Relaxed structures from a DFT study of a Si dangling bond (backed by one Ge, one O and one Si) near the interface of SiO2 on Si0.5Ge0.5(001) strained to Si

They can include metastable forms and reference structures, such as a clean host or a free molecule. Learned potentials proposed many of the starting structures, and made any amorphous part.

A reaction's end (Ge44H6O69Si89, charge +1, net moment 1 μB), relaxed in r2SCAN:
208
Lattice="10.8886 0 0 0 10.8886 0 0.5626 0.159 30.5215" pbc="T T T"
O 8.186 2.739 0.147
O 2.832 8.153 0.136
Si 4.322 4.125 0.606
Si 1.65 7.097 0.586
Si 3.926 9.29 0.615
Si 1.499 1.211 0.676
Si 7.193 1.555 0.742
Si 7.562 7.394 0.727
Si 9.3 3.784 0.763
Si 9.205 9.192 0.775
Ge 10.686 2.274 1.911
Si 2.823 5.457 1.861
Ge 5.649 8.227 1.907
Ge 5.648 2.796 2.041
Si 8.295 5.511 2.004
Ge 0.143 8.243 2.003
Si 2.837 10.815 2.065
Si 8.237 10.859 2.123
H 0.844 3.343 2.636
Ge 4.235 6.795 3.326
Ge 4.21 1.376 3.391
Ge 9.705 6.794 3.439
Si 6.979 4.163 3.454
Si 1.494 9.525 3.481
Si 6.861 9.551 3.49
Si 1.717 4.288 3.567
Ge 9.549 1.211 3.674
Si 2.889 8.17 4.786
Si 8.297 8.196 4.805
Si 2.916 2.745 4.855
Si 8.284 2.801 4.878
Ge 0.143 5.437 4.915
Ge 5.553 5.435 4.852
Ge 5.531 10.895 4.9
Ge 0.158 10.786 4.976
Ge 6.971 6.828 6.241
Ge 1.532 1.388 6.269
Ge 6.96 1.396 6.277
Si 4.213 4.089 6.284
Si 9.651 4.064 6.293
Ge 1.586 6.828 6.27
Si 4.157 9.512 6.255
Si 9.605 9.47 6.304
Si 8.296 5.418 7.646
Ge 0.144 2.743 7.705
Ge 5.591 2.769 7.7
Si 2.872 5.413 7.684
Ge 0.146 8.171 7.684
Ge 5.576 8.21 7.662
Si 2.838 10.856 7.658
Si 8.289 10.864 7.668
Ge 4.178 1.355 9.047
Ge 9.627 1.34 9.099
Si 1.543 4.077 9.087
Si 6.99 4.099 9.091
Ge 4.207 6.806 9.091
Ge 9.648 6.761 9.065
Si 1.51 9.533 9.079
Si 6.948 9.547 9.077
Si 8.298 8.169 10.419
Si 2.883 2.741 10.475
Si 8.304 2.753 10.5
Ge 5.604 5.417 10.502
Ge 11.031 5.379 10.485
Si 2.853 8.207 10.477
Ge 11.024 10.842 10.509
Ge 5.551 10.887 10.473
Si 9.594 9.477 11.842
Ge 1.561 1.355 11.883
Ge 6.91 1.402 11.898
Si 4.22 4.069 11.891
Si 9.663 4.06 11.912
Ge 1.539 6.779 11.869
Ge 7.008 6.814 11.894
Si 4.169 9.567 11.88
Ge 10.956 8.111 13.232
Ge 5.585 8.241 13.221
Si 8.215 10.801 13.192
Ge 11.068 2.722 13.291
Si 2.908 5.411 13.276
Si 8.341 5.411 13.308
Si 2.865 10.883 13.345
Ge 5.558 2.79 13.395
Ge 9.601 1.239 14.52
Ge 4.27 6.844 14.643
Si 1.459 9.435 14.573
Si 1.592 4.072 14.673
Si 6.913 9.535 14.69
Ge 4.172 1.388 14.843
Si 7.019 4.141 14.76
Ge 9.643 6.771 14.78
Si 10.936 10.712 15.876
Si 8.375 2.652 15.98
Si 2.806 8.163 15.982
Ge 11.127 5.377 16.11
Ge 5.817 5.701 16.134
Si 8.266 8.229 16.093
Si 3.023 2.987 16.235
Ge 5.617 10.88 16.194
O 1.084 0.887 16.567
Si 10.079 3.599 17.262
Si 7.318 1.155 17.432
Si 4.235 4.591 17.373
Si 1.834 6.572 17.404
Si 3.977 9.599 17.375
Si 9.442 9.742 17.384
Si 0.805 1.991 17.723
O 2.299 2.644 17.723
Ge 6.946 7.171 17.779
O 3.07 5.624 17.918
O 8.415 10.919 17.923
H 3.059 10.551 18.061
H 9.65 3.982 18.618
O 6.814 1.996 18.734
O 5.018 3.959 18.651
O 1.118 7.2 18.721
O 9.998 8.946 18.707
Si 5.34 8.536 18.893
O 11.22 1.179 19.039
Si 6.329 3.391 19.398
O 7.55 4.466 19.428
O 9.601 6.386 19.447
Si 10.637 7.644 19.446
Si 8.018 6.017 19.655
O 5.96 9.809 19.747
O 4.742 7.496 20.02
Si 10.915 1.183 20.622
O 5.869 3.086 20.898
O 11.03 8.088 20.948
O 9.321 1.111 20.97
O 0.645 2.545 21.206
O 7.76 6.337 21.24
Si 5.645 10.359 21.246
O 0.704 10.727 21.233
O 4.678 0.756 21.296
O 3.274 2.907 21.481
Si 4.537 7.627 21.628
Si 4.739 2.309 21.745
O 1.582 4.875 21.896
Si 10.943 9.395 21.892
O 7.042 10.819 21.894
O 3.011 7.208 21.959
O 4.898 9.157 22.047
Si 8.598 0.21 22.122
Si 1.811 3.265 22.057
O 9.37 9.678 22.181
O 5.511 6.64 22.446
Si 7.015 6.109 22.669
Si 2.32 6.003 22.791
O 7.011 4.55 23.128
O 5.231 2.513 23.276
O 0.818 9.115 23.278
O 8.761 0.977 23.533
O 1.79 2.735 23.586
O 3.493 5.23 23.587
O 1.28 6.596 23.868
O 7.679 6.978 23.87
H 0.998 2.766 24.125
Si 6.218 3.506 24.094
Si 0.665 7.981 24.413
O 10.012 7.73 24.744
O 7.233 2.58 24.948
Si 8.103 1.221 24.982
Si 3.945 5.144 25.12
O 5.36 4.372 25.158
Si 8.568 7.229 25.195
O 7.205 10.819 25.411
O 4.111 6.629 25.735
O 1.418 8.464 25.736
O 2.79 4.34 25.891
O 9.34 1.449 26.006
O 8.696 5.827 26.02
O 7.966 8.383 26.175
O 5.448 8.861 26.209
H 2.819 10.534 26.226
Si 6.892 9.575 26.407
O 0.744 2.763 26.516
Si 2.155 9.377 26.835
Si 4.562 7.671 26.879
Si 10.18 2.281 27.093
Si 2.021 3.603 27.069
O 9.371 3.635 27.482
Si 8.946 5.205 27.489
O 3.266 8.398 27.536
O 3.047 2.6 27.823
O 5.244 4.134 27.929
O 1.026 9.908 27.875
O 6.911 10.202 27.914
O 5.398 6.825 27.998
O 1.561 4.745 28.115
O 10.144 6.062 28.209
O 10.455 1.267 28.337
O 5.325 1.459 28.296
O 7.577 5.334 28.337
Si 4.486 2.822 28.518
Si 5.988 5.433 28.577
Si 6.116 0.223 28.985
Si 11.199 10.851 28.96
Si 0.543 5.549 29.054
O 1.374 6.729 29.795
H 7.811 7.294 29.825
O 10.139 9.96 29.807
O 5.057 10.187 29.797
O 1.474 0.475 29.971
O 7.194 0.861 30.003
O 4.256 3.15 30.103
O 10.861 4.504 30.145
O 5.712 5.357 30.188

A reaction's end (Ge44H6O69Si89, charge +1, net moment 1 μB), relaxed in r2SCAN:
208
Lattice="10.8886 0 0 0 10.8886 0 0.5626 0.159 30.5215" pbc="T T T"
O 2.86 8.159 0.138
O 8.377 2.665 0.253
Si 4.396 4.146 0.61
Si 1.689 7.08 0.571
Si 3.937 9.319 0.611
Si 1.313 1.229 0.689
Si 7.283 1.535 0.748
Si 7.496 7.34 0.745
Si 9.134 9.099 0.726
Si 9.45 3.78 0.827
Si 2.804 5.394 1.864
Ge 5.62 8.223 1.933
Ge 5.715 2.794 2.036
Si 8.311 5.492 1.991
Ge 0.132 8.227 1.954
Si 2.812 10.876 1.995
Si 8.283 10.816 2.112
Ge 0.113 2.63 2.165
Ge 4.217 1.386 3.349
Ge 4.206 6.763 3.296
Si 1.535 4.08 3.383
Ge 9.712 6.789 3.419
Si 1.489 9.548 3.412
Ge 9.625 1.264 3.544
Si 7.017 4.152 3.456
Si 6.879 9.548 3.472
Si 2.876 8.173 4.743
Si 2.887 2.762 4.79
Ge 0.173 5.393 4.847
Ge 5.559 5.434 4.828
Si 8.306 8.188 4.795
Si 8.32 2.761 4.854
Ge 0.147 10.804 4.926
Ge 5.533 10.896 4.865
Ge 1.548 1.377 6.218
Ge 6.963 1.388 6.241
Si 4.197 4.084 6.228
Si 9.666 4.066 6.249
Ge 1.568 6.811 6.209
Ge 6.974 6.819 6.219
Si 4.157 9.51 6.211
Si 9.613 9.484 6.266
Si 2.873 5.421 7.649
Si 8.305 5.406 7.626
Ge 0.151 8.166 7.646
Ge 5.575 8.21 7.638
Si 2.843 10.852 7.635
Ge 0.159 2.739 7.67
Ge 5.585 2.771 7.661
Si 8.292 10.865 7.651
Ge 4.182 1.359 9.017
Ge 9.651 6.767 9.034
Si 1.512 9.526 9.047
Ge 9.636 1.348 9.068
Si 1.549 4.078 9.052
Si 6.986 4.093 9.058
Ge 4.206 6.808 9.062
Si 6.949 9.546 9.052
Si 8.3 8.168 10.406
Si 2.888 2.744 10.459
Si 8.305 2.754 10.484
Ge 5.608 5.419 10.483
Ge 11.038 5.383 10.464
Si 2.855 8.207 10.465
Ge 11.028 10.843 10.487
Ge 5.555 10.893 10.458
Si 9.598 9.481 11.823
Ge 1.563 1.356 11.862
Ge 6.914 1.404 11.883
Si 4.225 4.072 11.874
Si 9.666 4.067 11.889
Ge 1.543 6.778 11.855
Ge 7.009 6.815 11.879
Si 4.172 9.572 11.862
Ge 10.959 8.115 13.224
Ge 5.587 8.246 13.217
Si 8.221 10.805 13.186
Ge 11.071 2.726 13.281
Si 2.914 5.413 13.271
Si 8.347 5.416 13.303
Si 2.869 10.889 13.338
Ge 5.564 2.796 13.39
Ge 9.602 1.248 14.513
Ge 4.271 6.85 14.639
Si 1.462 9.442 14.564
Si 1.595 4.075 14.666
Si 6.919 9.541 14.685
Ge 4.176 1.395 14.836
Si 7.023 4.15 14.757
Ge 9.646 6.778 14.776
Si 10.939 10.722 15.872
Si 8.379 2.659 15.983
Si 2.805 8.168 15.981
Ge 11.134 5.383 16.111
Ge 5.822 5.714 16.138
Si 8.271 8.238 16.098
Si 3.028 2.995 16.236
Ge 5.621 10.886 16.195
O 1.086 0.902 16.558
Si 10.086 3.605 17.265
Si 7.321 1.166 17.44
Si 4.241 4.601 17.377
Si 1.836 6.581 17.412
Si 3.98 9.601 17.373
Si 9.449 9.754 17.389
Si 0.812 1.994 17.727
O 2.306 2.649 17.722
Ge 6.954 7.184 17.792
O 3.076 5.635 17.92
O 8.418 10.928 17.924
H 3.061 10.557 18.053
H 9.659 3.997 18.619
O 6.818 2.008 18.741
O 5.027 3.969 18.651
O 1.123 7.211 18.729
O 10.008 8.959 18.709
Si 5.344 8.556 18.906
O 11.227 1.171 19.035
Si 6.337 3.405 19.407
O 7.561 4.478 19.426
O 9.612 6.412 19.475
Si 10.652 7.668 19.466
Si 8.031 6.027 19.67
O 5.943 9.853 19.735
O 4.765 7.524 20.048
Si 10.948 1.226 20.628
O 5.873 3.112 20.907
O 9.358 1.171 20.99
O 11.06 8.136 20.957
O 0.699 2.607 21.133
Si 5.659 10.409 21.24
O 4.67 0.793 21.303
O 7.76 6.333 21.252
O 0.732 10.775 21.26
O 3.281 2.979 21.517
Si 4.575 7.668 21.659
Si 4.734 2.348 21.758
O 7.065 10.888 21.846
O 1.603 4.973 21.889
Si 10.962 9.441 21.911
Si 1.796 3.353 22.05
O 3.048 7.276 22.009
Si 8.618 0.258 22.122
O 4.955 9.196 22.062
O 9.383 9.721 22.169
O 5.531 6.664 22.477
Si 7.029 6.109 22.689
Si 2.339 6.071 22.823
O 7.015 4.55 23.146
O 5.225 2.531 23.292
O 0.821 9.16 23.306
O 8.752 0.993 23.547
O 1.513 2.825 23.548
O 3.485 5.239 23.61
O 1.35 6.677 23.941
O 7.711 6.97 23.88
Si 6.226 3.507 24.116
H 1.976 3.217 24.295
Si 0.681 8.048 24.467
O 10.03 7.743 24.756
Si 8.107 1.215 25.003
O 7.223 2.57 24.975
Si 3.933 5.122 25.146
O 5.363 4.384 25.171
Si 8.595 7.217 25.21
O 7.209 10.801 25.411
O 2.769 4.199 25.809
O 4.039 6.579 25.826
O 1.367 8.584 25.812
O 9.337 1.429 26.032
O 8.736 5.809 26.02
O 7.972 8.362 26.183
O 5.452 8.831 26.189
H 2.814 10.598 26.34
Si 6.897 9.553 26.406
O 0.783 2.674 26.653
Si 4.56 7.67 26.903
Si 2.156 9.431 26.936
Si 10.179 2.231 27.142
Si 2.057 3.556 27.105
O 9.391 3.611 27.496
Si 8.991 5.187 27.491
O 3.28 8.418 27.563
O 3.144 2.613 27.838
O 5.306 4.166 27.917
O 6.927 10.172 27.913
O 5.436 6.849 28.006
O 1.647 4.767 28.085
O 1.116 9.95 28.071
O 10.205 6.038 28.189
O 5.414 1.467 28.251
O 7.628 5.353 28.341
O 10.377 1.192 28.383
Si 4.593 2.832 28.512
Si 6.041 5.461 28.584
Si 6.179 0.235 28.982
Si 0.602 5.533 29.04
Si 11.031 10.761 29.07
O 9.911 9.742 29.676
O 1.423 6.726 29.769
H 7.759 7.265 29.838
O 5.11 10.223 29.812
O 7.268 0.904 29.969
O 4.435 3.134 30.102
O 10.929 4.479 30.122
H 2.44 2.276 30.197
O 5.761 5.397 30.194
O 0.943 0.311 30.408

A reaction's end (Ge44H6O69Si89, charge +1, net moment 1 μB), relaxed in r2SCAN:
208
Lattice="10.8886 0 0 0 10.8886 0 0.5626 0.159 30.5215" pbc="T T T"
O 2.85 8.154 0.142
O 8.382 2.64 0.283
Si 1.49 1.287 0.625
Si 4.316 4.128 0.616
Si 1.674 7.083 0.586
Si 3.92 9.316 0.631
Si 9.201 3.96 0.731
Si 7.458 7.446 0.705
Si 9.16 9.151 0.725
Si 7.242 1.526 0.776
H 10.093 3.527 1.928
Si 2.796 5.412 1.884
Ge 5.669 2.792 2.024
Si 8.175 5.606 1.991
Ge 0.128 8.236 1.955
Ge 5.602 8.257 1.953
Si 2.82 10.866 2.036
Si 8.268 10.819 2.118
Ge 0.385 2.422 2.371
Ge 4.216 6.764 3.32
Ge 4.235 1.367 3.387
Ge 9.711 6.779 3.409
Si 1.482 9.532 3.442
Si 1.625 4.112 3.48
Si 6.978 4.154 3.451
Si 6.889 9.542 3.502
Ge 9.604 1.212 3.594
Si 2.941 2.744 4.849
Si 8.326 2.784 4.837
Si 2.882 8.166 4.753
Si 8.315 8.172 4.803
Ge 0.161 5.389 4.862
Ge 5.554 5.428 4.851
Ge 5.55 10.884 4.895
Ge 0.159 10.775 4.965
Ge 1.554 1.373 6.249
Ge 6.983 1.396 6.249
Ge 1.573 6.81 6.224
Ge 6.98 6.815 6.236
Si 4.158 9.501 6.233
Si 4.224 4.079 6.284
Si 9.662 4.06 6.269
Si 9.612 9.458 6.298
Si 8.305 5.403 7.635
Ge 5.579 8.203 7.646
Si 2.849 10.843 7.646
Ge 0.159 2.734 7.679
Ge 5.615 2.763 7.685
Si 2.871 5.415 7.66
Ge 0.16 8.155 7.665
Si 8.298 10.86 7.654
Ge 4.194 1.347 9.029
Ge 9.657 6.753 9.05
Ge 9.642 1.336 9.082
Si 1.55 4.073 9.067
Si 7.003 4.09 9.085
Ge 4.209 6.8 9.075
Si 1.52 9.52 9.065
Si 6.952 9.543 9.061
Si 8.305 8.164 10.402
Si 2.896 2.736 10.454
Si 8.318 2.744 10.491
Ge 5.61 5.411 10.487
Ge 11.04 5.371 10.472
Si 2.863 8.2 10.468
Ge 11.034 10.834 10.493
Ge 5.56 10.881 10.464
Si 9.601 9.471 11.828
Ge 1.572 1.35 11.866
Ge 6.921 1.395 11.889
Si 4.227 4.062 11.878
Si 9.674 4.055 11.902
Ge 1.547 6.772 11.86
Ge 7.015 6.81 11.88
Si 4.178 9.562 11.871
Ge 10.963 8.107 13.221
Ge 5.594 8.237 13.213
Si 8.226 10.795 13.184
Ge 11.08 2.716 13.279
Si 2.917 5.404 13.265
Si 8.348 5.408 13.296
Si 2.873 10.88 13.334
Ge 5.567 2.786 13.384
Ge 9.613 1.235 14.512
Ge 4.277 6.84 14.633
Si 1.464 9.434 14.563
Si 1.6 4.067 14.664
Si 6.922 9.531 14.684
Ge 4.18 1.385 14.834
Si 7.027 4.139 14.751
Ge 9.648 6.768 14.772
Si 10.943 10.709 15.873
Si 8.383 2.648 15.971
Si 2.81 8.158 15.971
Ge 11.134 5.373 16.102
Ge 5.825 5.7 16.127
Si 8.273 8.225 16.09
Si 3.032 2.986 16.226
Ge 5.624 10.877 16.188
O 1.089 0.88 16.575
Si 10.085 3.595 17.256
Si 7.325 1.155 17.428
Si 4.243 4.591 17.365
Si 1.839 6.57 17.398
Si 3.981 9.593 17.364
Si 9.448 9.739 17.381
Si 0.815 1.992 17.724
O 2.308 2.645 17.715
Ge 6.952 7.17 17.781
O 3.077 5.623 17.911
O 8.422 10.918 17.92
H 3.064 10.545 18.051
O 5.027 3.962 18.643
H 9.651 3.984 18.609
O 6.824 2 18.73
O 1.123 7.197 18.717
O 10.006 8.947 18.707
Si 5.338 8.533 18.889
O 0.354 1.192 19.053
Si 6.335 3.393 19.395
O 7.556 4.468 19.438
Si 10.647 7.647 19.448
O 9.608 6.392 19.459
Si 8.025 6.02 19.661
O 5.945 9.816 19.74
O 4.742 7.498 20.022
Si 10.92 1.193 20.631
O 5.864 3.088 20.893
O 11.048 8.098 20.948
O 9.323 1.112 20.961
O 0.635 2.558 21.229
O 7.766 6.341 21.247
Si 5.634 10.367 21.239
O 4.667 0.766 21.296
O 0.707 10.738 21.252
O 3.266 2.93 21.486
Si 4.538 7.633 21.63
Si 4.73 2.32 21.742
Si 10.945 9.4 21.898
O 7.038 10.823 21.878
O 1.563 4.887 21.953
O 3.016 7.204 21.97
O 4.89 9.166 22.043
Si 8.595 0.207 22.106
Si 1.806 3.275 22.079
O 9.367 9.676 22.171
O 5.519 6.655 22.454
Si 7.018 6.114 22.674
Si 2.331 6.014 22.827
O 7.007 4.552 23.128
O 5.223 2.521 23.274
O 0.809 9.123 23.293
O 8.755 0.973 23.519
O 1.798 2.724 23.602
O 3.508 5.224 23.6
O 1.342 6.636 23.938
O 7.683 6.969 23.886
H 1 2.715 24.132
Si 6.215 3.506 24.092
Si 0.672 8.009 24.449
O 10.021 7.707 24.749
O 7.231 2.575 24.939
Si 8.101 1.216 24.967
Si 3.954 5.136 25.135
O 5.37 4.368 25.172
Si 8.574 7.225 25.208
O 7.207 10.815 25.407
O 4.113 6.623 25.748
O 1.361 8.545 25.792
O 2.8 4.325 25.906
O 9.343 1.45 25.981
O 8.702 5.83 26.048
O 7.98 8.388 26.182
O 5.46 8.859 26.221
H 2.839 10.555 26.27
Si 6.903 9.578 26.414
O 0.75 2.733 26.52
Si 4.572 7.668 26.885
Si 2.168 9.407 26.887
Si 10.177 2.263 27.084
Si 2.026 3.575 27.072
O 9.379 3.621 27.487
Si 8.948 5.189 27.506
O 3.275 8.393 27.541
O 3.05 2.575 27.832
O 5.234 4.131 27.938
O 6.93 10.215 27.917
O 5.416 6.82 27.997
O 1.12 9.957 28
O 1.554 4.708 28.121
O 10.42 1.236 28.32
O 5.335 1.459 28.309
O 10.141 6.031 28.258
O 7.58 5.298 28.36
Si 4.487 2.814 28.53
Si 5.987 5.424 28.585
Si 6.153 0.239 28.998
Si 11.107 10.826 29.009
Si 0.565 5.529 29.069
O 10.006 9.858 29.709
O 1.409 6.711 29.782
H 7.713 7.312 29.809
O 5.114 10.197 29.828
O 7.248 0.92 29.976
O 4.252 3.149 30.113
O 1.143 0.459 30.233
O 10.91 4.484 30.192
O 5.708 5.357 30.194
